Relaxed surfaces of LaTiN2 (P4/nmm)

Miller indices refer to the conventional cell with roughly a = 3.8 Å, c = 7.7 Å. A slab's termination, or an adsorbate's site, needn't be the most stable one. Unless it was free, the lattice is the bulk crystal's, which may come from another functional.

A (001) slab (4 La, 8 N and 4 Ti atoms), relaxed in PBEsol:
16
Lattice="3.8135 0 0 0 3.8135 0 0 0 28.6469" pbc="T T F"
La 0.953 0.936 7.86
N 2.85 2.842 7.968
Ti 2.852 2.842 9.846
N 2.85 0.935 10.434
N 0.945 2.842 10.438
Ti 0.941 0.935 11.122
N 0.94 0.936 13.022
La 2.844 2.842 13.148
La 0.939 0.933 15.513
N 2.847 2.843 15.639
Ti 2.846 2.844 17.539
N 2.847 0.938 18.226
N 0.94 2.847 18.223
Ti 0.94 0.941 18.815
N 0.94 0.939 20.693
La 2.848 2.856 20.801

A (101) slab (8 La, 16 N and 8 Ti atoms), relaxed in PBEsol:
32
Lattice="3.8135 0 0 0 8.5872 0 0 0 28.6563" pbc="T T F"
La 0.953 5.264 8.046
N 0.953 2.582 8.251
Ti 2.86 2.748 8.674
N 0.953 7.463 9.156
N 2.86 4.573 9.474
Ti 0.953 0.697 9.631
N 2.86 1.363 9.966
La 2.86 6.777 10.637
La 0.953 3.705 11.275
N 0.953 0.399 11.64
Ti 2.86 1.063 11.988
N 0.953 5.929 12.392
N 2.86 2.766 12.848
Ti 0.953 7.647 13.187
N 2.86 8.288 13.476
La 2.86 4.994 14.034
La 0.953 2.019 14.622
N 0.953 7.312 15.18
Ti 2.86 7.954 15.469
N 0.953 4.247 15.808
N 2.86 1.084 16.264
Ti 0.953 5.951 16.669
N 2.86 6.614 17.016
La 2.86 3.309 17.381
La 0.953 0.237 18.019
N 0.953 5.651 18.69
Ti 2.86 6.316 19.025
N 0.953 2.441 19.183
N 2.86 8.137 19.5
Ti 0.953 4.266 19.983
N 2.86 4.431 20.405
La 2.86 1.75 20.61

A (102) slab (8 La, 16 N and 8 Ti atoms), relaxed in PBEsol:
32
Lattice="3.8135 0 0 0 10.8337 0 0 0 26.0152" pbc="T T F"
N 0.953 0.094 8.325
N 0.953 3.742 8.377
Ti 2.86 3.799 8.8
La 0.953 6.294 8.781
La 2.86 9.725 8.898
Ti 0.953 1.643 9.251
N 2.86 2.164 9.731
N 2.86 5.257 10.114
N 0.953 8.392 10.556
N 0.953 0.86 11.153
Ti 2.86 1.187 11.495
La 0.953 3.889 11.5
La 2.86 7.03 11.762
Ti 0.953 9.772 11.856
N 2.86 10.206 12.363
N 2.86 2.563 12.844
N 0.953 5.681 13.172
N 0.953 8.871 13.652
Ti 2.86 9.305 14.159
La 0.953 1.214 14.253
La 2.86 4.355 14.515
Ti 0.953 7.057 14.52
N 2.86 7.384 14.862
N 2.86 10.685 15.459
N 0.953 2.987 15.902
N 0.953 6.08 16.284
Ti 2.86 6.6 16.764
La 0.953 9.353 17.117
La 2.86 1.95 17.234
Ti 0.953 4.445 17.215
N 2.86 4.501 17.638
N 2.86 8.15 17.69

A (111) slab (10 La, 20 N and 10 Ti atoms), relaxed in PBEsol with the first 14 atoms held:
40
Lattice="5.3931 0 0 2.6965 8.1529 0 0 0 27.9289" pbc="T T F"
La 2.697 6.155 11.813
N 5.393 6.246 11.845
Ti 5.393 8.041 12.475
Ti 5.393 1.13 12.91
N 5.393 2.925 13.539
La 2.697 3.016 13.571
N 1.348 0.063 13.964
N 4.045 0.063 13.964
La 5.393 5.263 14.358
N 2.697 5.354 14.39
Ti 2.697 7.149 15.019
Ti 2.697 0.238 15.454
N 2.697 2.033 16.084
La 5.393 2.124 16.115
Ti 5.393 2.989 7.981
N 5.393 4.782 8.558
La 2.697 4.595 8.691
N 1.335 2.172 8.953
N 4.058 2.172 8.953
La 5.393 7.016 9.398
N 2.697 7.11 9.371
Ti 5.393 0.811 9.869
Ti 2.697 2.021 10.39
N 2.697 3.805 11.082
La 5.393 3.865 11.084
N 1.337 0.844 11.359
N 4.056 0.844 11.359
N 4.034 7.435 16.57
N 6.752 7.435 16.57
La 2.697 4.414 16.845
N 5.393 4.473 16.847
Ti 5.393 6.258 17.538
Ti 2.697 7.468 18.06
La 2.697 1.263 18.531
N 5.393 1.169 18.558
N 4.032 6.107 18.976
N 6.755 6.107 18.976
La 5.393 3.683 19.238
N 2.697 3.497 19.371
Ti 2.697 5.29 19.948
